Relaxed crystal structures

BaIr2O6 (R3), relaxed in r2SCAN:
{"group": "R3", "cell": {"a": 13.362, "c": 8.107}, "sites": [["Ba", "9b", 0.089, 0.5469, 0], ["Ir", "9b", 0.0569, 0.6059, 0.5564], ["Ir", "9b", 0.1168, 0.389, 0.6781], ["O", "9b", 0.0018, 0.6401, 0.7638], ["O", "9b", 0.0065, 0.3491, 0.1586], ["O", "9b", 0.0783, 0.2079, 0.0207], ["O", "9b", 0.0876, 0.5448, 0.3555], ["O", "9b", 0.1973, 0.7504, 0.5379], ["O", "9b", 0.2116, 0.7871, 0.8811]]}

LaIrO3 (Pnma), relaxed in r2SCAN:
{"group": "Pnma", "cell": {"a": 5.897, "b": 7.928, "c": 5.446}, "sites": [["La", "4c", 0.0715, 0.25, 0.9775], ["Ir", "4b", 0, 0, 0.5], ["O", "4c", 0.4703, 0.25, 0.1044], ["O", "8d", 0.3022, 0.0509, 0.6866]]}

Ba2IrO4 (I4/mmm), relaxed in r2SCAN:
{"group": "I4/mmm", "cell": {"a": 4.011, "c": 13.372}, "sites": [["Ba", "4e", 0, 0, 0.3546], ["Ir", "2a", 0, 0, 0], ["O", "4c", 0, 0.5, 0], ["O", "4e", 0, 0, 0.1544]]}

Nd2Ir2O7 (P21), relaxed in r2SCAN:
{"group": "P2_1", "cell": {"a": 7.735, "b": 5.487, "c": 13.35, "beta": 98.31}, "sites": [["Nd", "2a", 0.2159, 0.75, 0.8674], ["Nd", "2a", 0.7289, 0.7823, 0.9129], ["Nd", "2a", 0.1466, 0.2849, 0.614], ["Nd", "2a", 0.643, 0.3426, 0.568], ["Ir", "2a", 0.9703, 0.2681, 0.8879], ["Ir", "2a", 0.4747, 0.2707, 0.8892], ["Ir", "2a", 0.9147, 0.7711, 0.6829], ["Ir", "2a", 0.4259, 0.769, 0.6863], ["O", "2a", 0.0457, 0.5691, 0.9806], ["O", "2a", 0.4443, 0.5706, 0.9807], ["O", "2a", 1.0085, 0.4682, 0.7646], ["O", "2a", 0.3752, 0.4709, 0.7683], ["O", "2a", 0.9284, 0.9422, 0.8177], ["O", "2a", 0.4841, 0.9532, 0.8162], ["O", "2a", 0.8691, 0.0723, 0.614], ["O", "2a", 0.4252, 0.052, 0.5948], ["O", "2a", 0.9089, 0.5841, 0.5559], ["O", "2a", 0.367, 0.5615, 0.5676], ["O", "2a", 0.2278, 0.1733, 0.9101], ["O", "2a", 0.7215, 0.3638, 0.8835], ["O", "2a", 0.1719, 0.8794, 0.6888], ["O", "2a", 0.6746, 0.6623, 0.6971]]}
